Computed properties of Fr2KH3 (I4/mmm)

Fr2KH3 was modelled from Fr2RbH3 (I4/mmm; itself a constructed crystal) by replacing Rb by K.

How was it computed?
Structure relaxed by r2SCAN in our DFT code. Also run on that structure: the hybrid HSE06 (our DFT code). Relaxed separately: PBEsol (VASP) and LDA+SOC (our DFT code).

Computing times, on virtual CPUs of a shared AMD EPYC server
Method | k-points | One run
r2SCAN (our DFT code) | 6×6×6 | 51 s on 1 CPU
PBEsol (VASP) | 6×6×6 | not given
LDA+SOC (our DFT code) | 6×6×6 | 50 s on 1 CPU
TASK (VASP) | 6×6×6 | not given
HSE06 (our DFT code) | 3×3×3 | 42 s on 1 CPU
DD-r2SCANH (our DFT code) | 3×3×3 | 62 s on 1 CPU
One run is the wall time to compute the 6-atom cell from scratch, at fixed geometry with those k-points, plus any analysis of its bands, orbitals and charges, which differs between methods. One run of DD-r2SCANH (our DFT code) leaves out the run for its permittivity.

Where are the atoms?
The crystal is tetragonal, I4/mmm (No. 139), with a = 4.447 Å, c = 18.609 Å. Its sites are H 2b (0, 0, 1/2), 4e (0, 0, 0.1507); K 2a (0, 0, 0); Fr 4e (0, 0, 0.3335). Fr has 6 H at 3.10 to 3.40 Å; K has 6 H at 2.80 to 3.14 Å.

What is known of its stability?
At 0 K, r2SCAN finds no imaginary vibration at the zone centre.

What does the calculation predict?
Property | r2SCAN | HSE06 | PBEsol | LDA+SOC
Band gap (eV) | 2.64 | 3.16 | 2.00 | 1.79
Formation energy (eV/atom) | −0.198 | n/a | −0.127 | −0.218
Volume per atom (Å³) | 30.67 | n/a | 28.84 | 26.60
Mean static permittivity | 17.1 | n/a | 16.7 | n/a
Bulk modulus (GPa) | n/a | n/a | 10 | 13
Harmonic-mean electron mass (m_e) | 0.504 | n/a | 0.479 | 0.532
Harmonic-mean hole mass (m_e) | 0.76 | n/a | 0.65 | 0.67
Long-wavelength refractive index | 1.75 | n/a | 1.90 | n/a
Shear modulus (GPa) | n/a | n/a | 8 | 10
Debye temperature from elasticity (K) | n/a | n/a | 144 | 152

In r2SCAN the gap is direct; the valence edge is mainly H s; the conduction edge is mainly Fr s and K s. TASK in the program VASP disagrees on the band gap, giving 4.63 eV. The hybrid DD-r2SCANH in our DFT code disagrees on the band gap, giving 4.48 eV.